Relaxed structures from a DFT study of Mn on Co's site at the basal ⟨a⟩ edge dislocation in Co (P63/mmc)

They can include metastable forms and reference structures, such as a clean host or a free molecule. Learned potentials proposed many of the starting structures, and made any amorphous part.

The defect in the dipole's cell (Co743Mn, net moment 1228.5 μB), relaxed in RPBE with the first 504 atoms held:
744
Lattice="39.1538 0 0 0.0682 24.4975 2.1788 0 0 8.7151" pbc="T T T"
Co 9.427 5.296 0.511
Co 12.111 5.293 0.528
Co 4.012 5.225 0.642
Co 6.728 5.303 0.561
Co 14.832 5.261 0.603
Co 19.924 0.987 0.742
Co 1.569 1.085 0.725
Co 17.309 1.12 0.718
Co 4.181 1.202 0.7
Co 14.694 1.227 0.691
Co 6.795 1.272 0.68
Co 9.428 1.291 0.673
Co 12.07 1.279 0.676
Co 25.227 4.828 0.71
Co 27.77 4.785 0.712
Co 30.311 4.782 0.713
Co 32.853 4.818 0.712
Co 22.678 4.904 0.705
Co 35.397 4.888 0.71
Co 20.113 5.01 0.694
Co 37.952 4.985 0.704
Co 1.378 5.101 0.686
Co 17.511 5.135 0.667
Co 27.724 0.73 0.791
Co 25.126 0.775 0.777
Co 22.529 0.862 0.76
Co 5.88 9.446 0.857
Co 10.704 9.447 0.927
Co 8.297 9.457 0.914
Co 13.114 9.45 0.887
Co 8.098 3.301 1.234
Co 10.758 3.294 1.22
Co 2.815 3.167 1.345
Co 16.056 3.208 1.316
Co 5.452 3.277 1.287
Co 13.414 3.287 1.257
Co 29.032 2.748 1.447
Co 23.881 2.838 1.432
Co 26.457 2.773 1.443
Co 31.605 2.765 1.446
Co 34.178 2.823 1.438
Co 21.295 2.939 1.408
Co 36.756 2.914 1.421
Co 0.197 3.033 1.391
Co 18.688 3.068 1.37
Co 26.546 6.84 1.409
Co 29.05 6.818 1.407
Co 31.555 6.834 1.409
Co 24.046 6.899 1.417
Co 34.058 6.886 1.416
Co 21.556 6.989 1.432
Co 36.555 6.968 1.428
Co 39.034 7.077 1.449
Co 24.162 10.996 1.392
Co 21.711 11.099 1.433
Co 21.816 15.221 1.413
Co 19.091 7.109 1.463
Co 2.326 7.209 1.496
Co 16.668 7.256 1.538
Co 19.27 11.233 1.478
Co 16.831 11.371 1.524
Co 19.377 15.364 1.459
Co 16.923 15.485 1.489
Co 7.018 15.61 1.521
Co 9.498 15.634 1.53
Co 11.977 15.621 1.527
Co 14.454 15.571 1.511
Co 4.726 7.351 1.606
Co 4.603 11.448 1.552
Co 7.053 11.51 1.598
Co 9.497 11.519 1.625
Co 11.937 11.513 1.614
Co 14.385 11.471 1.573
Co 7.105 7.394 1.748
Co 14.284 7.38 1.679
Co 9.499 7.357 1.81
Co 11.901 7.366 1.789
Co 8.084 5.301 2.708
Co 10.768 5.293 2.689
Co 13.466 5.29 2.739
Co 2.685 5.163 2.847
Co 16.184 5.202 2.819
Co 5.364 5.279 2.782
Co 24.104 8.946 2.848
Co 26.58 8.887 2.831
Co 24.179 13.047 2.793
Co 21.736 13.16 2.842
Co 21.909 17.282 2.842
Co 23.828 0.813 2.948
Co 21.228 0.921 2.93
Co 0.264 1.021 2.915
Co 2.875 1.147 2.892
Co 18.617 1.054 2.909
Co 5.487 1.244 2.867
Co 16.001 1.18 2.883
Co 8.109 1.286 2.854
Co 10.75 1.288 2.852
Co 13.384 1.26 2.861
Co 26.499 4.802 2.89
Co 29.041 4.779 2.891
Co 31.582 4.795 2.891
Co 34.124 4.849 2.89
Co 23.953 4.862 2.887
Co 36.673 4.933 2.886
Co 0.084 5.042 2.875
Co 21.398 4.954 2.88
Co 18.818 5.07 2.862
Co 21.639 9.041 2.872
Co 19.189 9.169 2.905
Co 2.234 9.27 2.934
Co 19.297 13.301 2.887
Co 16.854 13.429 2.932
Co 19.474 17.422 2.902
Co 17 17.535 2.927
Co 14.507 17.618 2.94
Co 6.996 17.656 2.944
Co 9.501 17.681 2.947
Co 12.005 17.668 2.946
Co 17.234 21.588 2.938
Co 4.356 21.657 2.92
Co 6.929 21.723 2.91
Co 12.077 21.736 2.91
Co 14.652 21.68 2.919
Co 9.502 21.751 2.907
Co 26.424 0.747 2.964
Co 16.754 9.315 2.956
Co 4.665 9.403 2.997
Co 14.325 9.43 3.032
Co 4.591 13.5 2.958
Co 14.402 13.522 2.971
Co 7.047 13.562 2.987
Co 9.499 13.581 2.998
Co 11.949 13.57 2.994
Co 22.46 21.324 3.022
Co 19.834 21.465 2.972
Co 9.501 9.449 3.107
Co 7.091 9.462 3.068
Co 11.908 9.45 3.091
Co 6.774 3.299 3.437
Co 9.428 3.297 3.399
Co 12.088 3.293 3.412
Co 1.503 3.099 3.549
Co 17.375 3.14 3.523
Co 4.133 3.23 3.496
Co 14.736 3.26 3.465
Co 25.169 2.801 3.617
Co 27.744 2.755 3.625
Co 30.319 2.752 3.626
Co 32.892 2.789 3.622
Co 22.59 2.884 3.6
Co 35.466 2.864 3.609
Co 19.995 3.001 3.57
Co 38.051 2.971 3.586
Co 27.798 6.824 3.586
Co 30.302 6.821 3.586
Co 22.799 6.94 3.602
Co 25.295 6.865 3.591
Co 32.807 6.855 3.591
Co 35.308 6.923 3.6
Co 20.319 7.046 3.622
Co 37.798 7.02 3.615
Co 1.109 7.141 3.646
Co 22.936 11.042 3.591
Co 25.389 10.961 3.555
Co 20.49 11.164 3.634
Co 23.031 15.149 3.56
Co 20.598 15.294 3.617
Co 15.861 19.616 3.647
Co 5.689 19.667 3.643
Co 8.231 19.712 3.642
Co 10.772 19.718 3.642
Co 13.314 19.685 3.644
Co 21.213 23.411 3.63
Co 18.601 23.545 3.607
Co 3.012 23.633 3.595
Co 5.606 23.722 3.579
Co 13.402 23.739 3.573
Co 15.998 23.662 3.589
Co 8.2 23.768 3.565
Co 10.802 23.773 3.561
Co 17.873 7.18 3.671
Co 3.531 7.281 3.721
Co 18.051 11.304 3.68
Co 3.38 11.396 3.708
Co 15.61 11.429 3.727
Co 18.152 15.428 3.654
Co 15.69 15.533 3.68
Co 5.779 15.585 3.692
Co 8.258 15.627 3.706
Co 10.738 15.632 3.709
Co 13.216 15.601 3.699
Co 23.664 19.266 3.73
Co 21.01 19.397 3.677
Co 18.421 19.517 3.656
Co 23.829 23.294 3.657
Co 15.473 7.331 3.782
Co 5.828 11.487 3.755
Co 8.277 11.519 3.794
Co 10.717 11.517 3.803
Co 13.16 11.499 3.775
Co 5.916 7.396 3.861
Co 13.095 7.382 3.925
Co 8.299 7.373 3.97
Co 10.701 7.354 3.988
Co 6.728 5.302 4.919
Co 9.427 5.296 4.868
Co 12.111 5.294 4.886
Co 14.694 1.227 5.049
Co 6.795 1.272 5.037
Co 9.428 1.291 5.031
Co 12.07 1.279 5.034
Co 1.378 5.101 5.043
Co 17.511 5.135 5.024
Co 4.011 5.226 4.999
Co 14.831 5.261 4.96
Co 25.342 8.911 5.017
Co 27.82 8.871 5.004
Co 22.87 8.989 5.038
Co 22.956 13.097 4.997
Co 20.517 13.23 5.044
Co 23.109 17.205 4.966
Co 27.724 0.73 5.149
Co 25.126 0.775 5.135
Co 22.529 0.862 5.118
Co 19.924 0.987 5.099
Co 1.569 1.085 5.083
Co 17.309 1.12 5.075
Co 4.181 1.202 5.058
Co 25.227 4.828 5.067
Co 27.77 4.785 5.07
Co 30.311 4.782 5.07
Co 32.853 4.818 5.07
Co 22.678 4.904 5.063
Co 35.397 4.888 5.068
Co 20.113 5.01 5.052
Co 37.952 4.985 5.061
Co 20.412 9.102 5.065
Co 1.014 9.201 5.09
Co 17.97 9.241 5.106
Co 3.45 9.34 5.14
Co 18.077 13.368 5.088
Co 15.628 13.481 5.131
Co 20.697 17.355 5.057
Co 18.241 17.482 5.096
Co 5.744 17.63 5.119
Co 13.257 17.647 5.123
Co 15.755 17.58 5.113
Co 8.248 17.673 5.125
Co 10.753 17.679 5.126
Co 18.531 21.53 5.132
Co 15.941 21.639 5.106
Co 5.642 21.695 5.093
Co 8.215 21.742 5.087
Co 10.789 21.749 5.087
Co 13.364 21.713 5.092
Co 5.88 9.446 5.214
Co 15.539 9.382 5.171
Co 13.114 9.45 5.245
Co 5.819 13.536 5.153
Co 8.274 13.576 5.174
Co 10.724 13.579 5.176
Co 13.175 13.552 5.164
Co 23.78 21.263 5.231
Co 21.144 21.395 5.174
Co 10.704 9.447 5.285
Co 8.297 9.457 5.272
Co 5.452 3.278 5.645
Co 8.099 3.301 5.591
Co 10.759 3.294 5.577
Co 13.414 3.287 5.615
Co 0.197 3.033 5.748
Co 18.688 3.068 5.727
Co 2.815 3.167 5.703
Co 16.056 3.208 5.674
Co 24.162 10.996 5.749
Co 6.902 23.75 5.75
Co 9.5 23.775 5.739
Co 12.103 23.761 5.744
Co 29.031 2.748 5.805
Co 23.881 2.838 5.789
Co 26.457 2.773 5.801
Co 31.605 2.765 5.803
Co 34.178 2.823 5.795
Co 21.295 2.939 5.766
Co 36.756 2.914 5.778
Co 26.546 6.84 5.767
Co 29.05 6.818 5.765
Co 31.555 6.834 5.767
Co 24.046 6.899 5.774
Co 34.058 6.886 5.774
Co 21.556 6.989 5.789
Co 36.555 6.968 5.786
Co 19.091 7.109 5.82
Co 39.034 7.077 5.806
Co 21.711 11.099 5.791
Co 19.27 11.233 5.835
Co 21.816 15.221 5.771
Co 19.377 15.364 5.816
Co 16.923 15.485 5.847
Co 19.71 19.459 5.843
Co 17.138 19.57 5.829
Co 6.96 19.694 5.821
Co 9.501 19.72 5.82
Co 12.043 19.706 5.822
Co 14.587 19.655 5.824
Co 22.522 23.348 5.822
Co 25.137 23.254 5.847
Co 19.906 23.478 5.797
Co 17.298 23.608 5.777
Co 4.309 23.683 5.766
Co 14.7 23.706 5.76
Co 2.326 7.209 5.854
Co 16.668 7.256 5.895
Co 4.603 11.448 5.91
Co 16.831 11.371 5.882
Co 14.385 11.471 5.93
Co 7.018 15.61 5.879
Co 9.498 15.634 5.888
Co 11.977 15.621 5.884
Co 14.454 15.571 5.869
Co 22.325 19.331 5.877
Co 4.726 7.352 5.964
Co 14.284 7.38 6.036
Co 7.053 11.51 5.956
Co 9.497 11.519 5.982
Co 11.937 11.513 5.972
Co 7.105 7.393 6.106
Co 11.901 7.366 6.147
Co 9.498 7.357 6.167
Co 10.768 5.293 7.047
Co 5.364 5.28 7.14
Co 8.084 5.301 7.065
Co 13.467 5.29 7.097
Co 2.875 1.147 7.249
Co 5.487 1.244 7.225
Co 16.001 1.18 7.24
Co 8.109 1.286 7.211
Co 10.75 1.288 7.21
Co 13.385 1.26 7.218
Co 26.499 4.802 7.247
Co 29.041 4.779 7.249
Co 31.582 4.795 7.249
Co 34.124 4.849 7.248
Co 23.953 4.862 7.244
Co 36.673 4.933 7.244
Co 0.084 5.042 7.233
Co 21.398 4.954 7.237
Co 18.818 5.07 7.22
Co 2.685 5.163 7.205
Co 16.184 5.202 7.176
Co 24.104 8.946 7.205
Co 26.58 8.887 7.188
Co 21.639 9.041 7.229
Co 24.179 13.047 7.151
Co 21.736 13.16 7.199
Co 19.297 13.3 7.245
Co 21.909 17.282 7.2
Co 26.424 0.747 7.322
Co 23.828 0.813 7.305
Co 21.228 0.921 7.288
Co 0.264 1.021 7.273
Co 18.617 1.054 7.266
Co 19.189 9.169 7.262
Co 2.234 9.27 7.291
Co 16.754 9.314 7.314
Co 16.854 13.429 7.289
Co 4.591 13.5 7.315
Co 14.402 13.522 7.328
Co 7.047 13.562 7.345
Co 19.474 17.422 7.259
Co 17.001 17.535 7.285
Co 14.507 17.618 7.297
Co 6.996 17.656 7.302
Co 9.501 17.681 7.305
Co 12.005 17.668 7.304
Co 19.834 21.465 7.33
Co 17.234 21.588 7.296
Co 4.356 21.658 7.278
Co 6.929 21.723 7.268
Co 12.077 21.736 7.267
Co 14.652 21.68 7.276
Co 9.502 21.751 7.265
Co 4.665 9.403 7.354
Co 14.325 9.43 7.389
Co 7.091 9.461 7.426
Co 11.908 9.45 7.449
Co 9.499 13.581 7.356
Co 11.949 13.57 7.351
Co 22.461 21.324 7.38
Co 9.501 9.449 7.464
Co 6.773 3.299 7.794
Co 9.428 3.296 7.756
Co 12.088 3.293 7.769
Co 14.736 3.26 7.823
Co 19.995 3.001 7.927
Co 38.051 2.971 7.944
Co 1.503 3.099 7.906
Co 17.375 3.14 7.881
Co 4.133 3.23 7.853
Co 27.798 6.824 7.944
Co 30.302 6.821 7.944
Co 25.295 6.865 7.948
Co 32.807 6.855 7.948
Co 22.936 11.042 7.948
Co 25.389 10.961 7.912
Co 23.031 15.149 7.917
Co 5.605 23.722 7.937
Co 13.402 23.739 7.93
Co 15.998 23.662 7.947
Co 8.2 23.768 7.922
Co 10.802 23.773 7.919
Co 25.169 2.801 7.975
Co 27.744 2.755 7.982
Co 30.319 2.752 7.983
Co 32.892 2.789 7.979
Co 22.59 2.884 7.958
Co 35.466 2.864 7.967
Co 22.799 6.94 7.959
Co 35.308 6.923 7.958
Co 20.319 7.046 7.98
Co 37.798 7.02 7.973
Co 1.109 7.141 8.003
Co 17.873 7.18 8.028
Co 20.49 11.164 7.992
Co 18.051 11.304 8.037
Co 20.598 15.294 7.975
Co 18.152 15.428 8.011
Co 15.69 15.532 8.037
Co 5.779 15.585 8.049
Co 21.01 19.397 8.035
Co 18.421 19.517 8.013
Co 15.861 19.616 8.005
Co 5.689 19.667 8
Co 8.231 19.712 7.999
Co 10.772 19.718 8
Co 13.314 19.685 8.001
Co 23.829 23.294 8.014
Co 21.214 23.411 7.987
Co 18.601 23.545 7.965
Co 3.012 23.633 7.953
Co 3.531 7.281 8.078
Co 15.473 7.33 8.139
Co 3.38 11.396 8.066
Co 15.61 11.429 8.085
Co 5.828 11.487 8.112
Co 13.16 11.5 8.132
Co 8.258 15.627 8.063
Co 10.738 15.632 8.067
Co 13.216 15.601 8.056
Co 23.664 19.265 8.088
Co 5.916 7.397 8.218
Co 8.276 11.519 8.152
Co 10.717 11.517 8.16
Co 8.298 7.372 8.327
Co 10.701 7.354 8.346
Co 13.095 7.382 8.282
Co 23.109 17.205 9.323
Co 25.342 8.911 9.374
Co 27.82 8.871 9.362
Co 22.87 8.989 9.395
Co 20.412 9.102 9.423
Co 1.014 9.201 9.448
Co 22.956 13.097 9.354
Co 20.517 13.23 9.401
Co 18.077 13.368 9.446
Co 20.697 17.355 9.415
Co 5.642 21.695 9.45
Co 8.215 21.742 9.444
Co 10.789 21.749 9.444
Co 13.364 21.713 9.449
Co 17.97 9.241 9.464
Co 3.45 9.34 9.498
Co 15.539 9.382 9.529
Co 5.819 13.536 9.511
Co 15.628 13.481 9.489
Co 8.274 13.576 9.531
Co 10.724 13.579 9.534
Co 13.175 13.551 9.521
Co 18.241 17.482 9.453
Co 5.744 17.63 9.477
Co 13.257 17.647 9.48
Co 15.755 17.58 9.471
Co 8.248 17.673 9.482
Co 10.753 17.679 9.484
Co 21.144 21.395 9.532
Co 18.531 21.53 9.49
Co 15.941 21.639 9.463
Co 23.78 21.263 9.588
Co 17.298 23.608 10.134
Co 4.309 23.683 10.124
Co 6.902 23.75 10.108
Co 14.7 23.706 10.117
Co 9.5 23.776 10.097
Co 12.103 23.761 10.102
Co 22.325 19.33 10.234
Co 19.71 19.459 10.2
Co 17.138 19.57 10.187
Co 6.96 19.694 10.178
Co 9.501 19.72 10.178
Co 12.043 19.706 10.179
Co 14.587 19.655 10.181
Co 22.522 23.348 10.18
Co 25.137 23.254 10.204
Co 19.906 23.478 10.154
Co 38.116 0.957 0.746
Co 30.327 0.727 0.791
Co 32.924 0.762 0.778
Co 35.517 0.841 0.762
Co 24.245 15.089 1.342
Co 26.615 10.937 1.365
Co 29.065 10.918 1.357
Co 31.517 10.928 1.365
Co 33.972 10.979 1.388
Co 36.427 11.072 1.427
Co 36.334 15.196 1.41
Co 38.873 11.2 1.466
Co 2.159 11.333 1.507
Co 38.773 15.332 1.451
Co 2.073 15.455 1.481
Co 4.541 15.549 1.503
Co 29.066 17.147 2.545
Co 26.67 17.125 2.585
Co 31.448 17.096 2.601
Co 26.628 12.99 2.749
Co 29.069 12.98 2.731
Co 31.511 12.989 2.75
Co 24.297 17.137 2.714
Mn 33.849 17.112 2.721
Co 29.059 8.865 2.824
Co 31.538 8.88 2.83
Co 34.017 8.933 2.846
Co 33.964 13.022 2.792
Co 36.408 13.137 2.836
Co 36.256 17.251 2.841
Co 34.22 0.796 2.949
Co 36.815 0.896 2.933
Co 36.489 9.018 2.867
Co 38.945 9.135 2.894
Co 38.849 13.267 2.879
Co 2.139 13.396 2.918
Co 38.686 17.391 2.897
Co 2.004 17.506 2.921
Co 4.494 17.596 2.935
Co 1.776 21.559 2.939
Co 29.026 0.723 2.972
Co 31.627 0.739 2.965
Co 35.709 21.303 3.017
Co 38.332 21.436 2.97
Co 25.102 21.222 3.083
Co 27.754 21.205 3.13
Co 30.42 21.195 3.128
Co 33.064 21.214 3.082
Co 27.869 15.05 3.435
Co 30.272 15.045 3.437
Co 27.841 10.923 3.538
Co 30.291 10.922 3.537
Co 32.69 15.035 3.484
Co 25.457 15.054 3.485
Co 32.744 10.948 3.553
Co 35.201 11.021 3.586
Co 37.65 11.136 3.625
Co 35.128 15.117 3.562
Co 37.558 15.265 3.61
Co 0.846 15.396 3.647
Co 3.144 19.59 3.645
Co 36.957 23.384 3.634
Co 0.412 23.512 3.613
Co 0.94 11.266 3.665
Co 3.306 15.505 3.672
Co 34.517 19.268 3.723
Co 37.158 19.368 3.67
Co 0.587 19.487 3.652
Co 26.449 23.227 3.675
Co 29.09 23.207 3.68
Co 31.727 23.22 3.676
Co 34.346 23.276 3.658
Co 26.39 19.206 3.813
Co 29.083 19.207 3.846
Co 31.785 19.186 3.806
Co 27.868 17.14 4.733
Co 30.263 17.139 4.739
Co 25.485 17.112 4.82
Co 32.637 17.074 4.84
Co 25.404 13.011 4.948
Co 27.849 12.983 4.914
Co 30.288 12.978 4.915
Co 32.735 13.004 4.949
Co 30.299 8.868 5.005
Co 32.779 8.901 5.017
Co 35.254 8.97 5.035
Co 35.186 13.081 4.993
Co 37.628 13.202 5.038
Co 35.034 17.198 4.958
Co 30.327 0.725 5.149
Co 32.924 0.762 5.136
Co 35.516 0.84 5.12
Co 38.115 0.957 5.103
Co 37.719 9.074 5.058
Co 0.915 13.334 5.078
Co 3.364 13.452 5.117
Co 37.456 17.328 5.05
Co 0.759 17.452 5.089
Co 3.246 17.554 5.108
Co 0.479 21.499 5.132
Co 3.067 21.612 5.107
Co 34.388 21.244 5.231
Co 37.023 21.367 5.171
Co 26.426 21.207 5.29
Co 29.085 21.204 5.315
Co 31.746 21.192 5.284
Co 26.665 15.047 5.634
Co 31.479 15.038 5.637
Co 29.071 15.051 5.608
Co 26.615 10.937 5.723
Co 29.065 10.917 5.715
Co 31.517 10.931 5.722
Co 33.972 10.979 5.746
Co 24.244 15.088 5.7
Co 33.907 15.066 5.7
Co 36.426 11.075 5.783
Co 38.873 11.2 5.823
Co 36.335 15.2 5.766
Co 38.773 15.334 5.809
Co 2.073 15.455 5.839
Co 38.45 19.429 5.839
Co 1.867 19.541 5.826
Co 4.417 19.632 5.822
Co 33.037 23.24 5.846
Co 35.651 23.324 5.824
Co 38.262 23.447 5.802
Co 1.713 23.575 5.782
Co 2.16 11.333 5.865
Co 4.541 15.549 5.861
Co 33.144 19.196 5.939
Co 35.837 19.307 5.874
Co 27.767 23.213 5.858
Co 30.412 23.208 5.858
Co 25.026 19.219 5.952
Co 27.741 19.205 6.018
Co 30.426 19.203 6.013
Co 26.676 17.124 6.943
Co 29.072 17.143 6.906
Co 31.466 17.121 6.95
Co 26.628 12.99 7.106
Co 29.069 12.98 7.089
Co 31.511 12.983 7.108
Co 24.299 17.137 7.072
Co 33.848 17.113 7.074
Co 29.059 8.864 7.182
Co 31.539 8.881 7.188
Co 34.017 8.933 7.204
Co 36.488 9.019 7.224
Co 33.96 13.029 7.15
Co 36.408 13.136 7.193
Co 38.848 13.268 7.236
Co 36.246 17.258 7.193
Co 29.026 0.723 7.33
Co 31.626 0.739 7.322
Co 34.22 0.796 7.306
Co 36.815 0.896 7.29
Co 38.945 9.135 7.251
Co 2.139 13.396 7.276
Co 38.68 17.392 7.253
Co 2 17.506 7.279
Co 4.494 17.596 7.293
Co 38.33 21.434 7.329
Co 1.775 21.558 7.296
Co 25.102 21.222 7.44
Co 33.067 21.204 7.434
Co 35.708 21.301 7.377
Co 27.756 21.204 7.488
Co 30.417 21.199 7.485
Co 27.869 15.05 7.793
Co 30.275 15.044 7.794
Co 32.687 15.048 7.84
Co 25.457 15.054 7.842
Co 27.841 10.923 7.896
Co 30.29 10.919 7.895
Co 32.744 10.951 7.912
Co 35.2 11.024 7.943
Co 35.121 15.125 7.91
Co 37.65 11.135 7.982
Co 0.939 11.266 8.022
Co 37.552 15.266 7.97
Co 0.845 15.397 8.004
Co 3.306 15.506 8.029
Co 37.151 19.368 8.031
Co 0.586 19.487 8.009
Co 3.144 19.59 8.002
Co 26.449 23.227 8.033
Co 29.09 23.208 8.038
Co 31.729 23.218 8.033
Co 34.344 23.274 8.016
Co 36.957 23.383 7.991
Co 0.411 23.512 7.97
Co 34.502 19.242 8.08
Co 26.39 19.205 8.169
Co 29.086 19.202 8.205
Co 31.778 19.198 8.167
Co 27.873 17.14 9.092
Co 30.275 17.127 9.099
Co 25.486 17.112 9.176
Co 32.665 17.116 9.187
Co 25.404 13.011 9.306
Co 27.849 12.983 9.272
Co 30.289 12.976 9.273
Co 32.737 13.005 9.306
Co 35.05 17.169 9.308
Co 30.299 8.868 9.362
Co 32.778 8.9 9.374
Co 35.255 8.971 9.392
Co 37.719 9.073 9.415
Co 35.188 13.077 9.351
Co 37.628 13.199 9.394
Co 0.916 13.333 9.435
Co 37.46 17.327 9.409
Co 0.761 17.452 9.448
Co 3.364 13.453 9.475
Co 3.246 17.554 9.465
Co 37.02 21.366 9.53
Co 0.478 21.498 9.489
Co 3.067 21.611 9.464
Co 26.426 21.207 9.647
Co 31.739 21.2 9.642
Co 34.387 21.242 9.583
Co 29.087 21.202 9.673
Co 26.666 15.047 9.991
Co 29.074 15.05 9.966
Co 31.482 15.034 9.989
Co 33.904 15.06 10.044
Co 1.713 23.574 10.139
Co 35.833 19.299 10.229
Co 38.45 19.429 10.196
Co 1.867 19.541 10.184
Co 4.417 19.632 10.18
Co 27.767 23.213 10.215
Co 30.41 23.21 10.217
Co 33.039 23.24 10.205
Co 35.651 23.326 10.181
Co 38.261 23.447 10.159
Co 25.027 19.218 10.31
Co 33.136 19.229 10.302
Co 27.74 19.206 10.374
Co 30.427 19.194 10.375
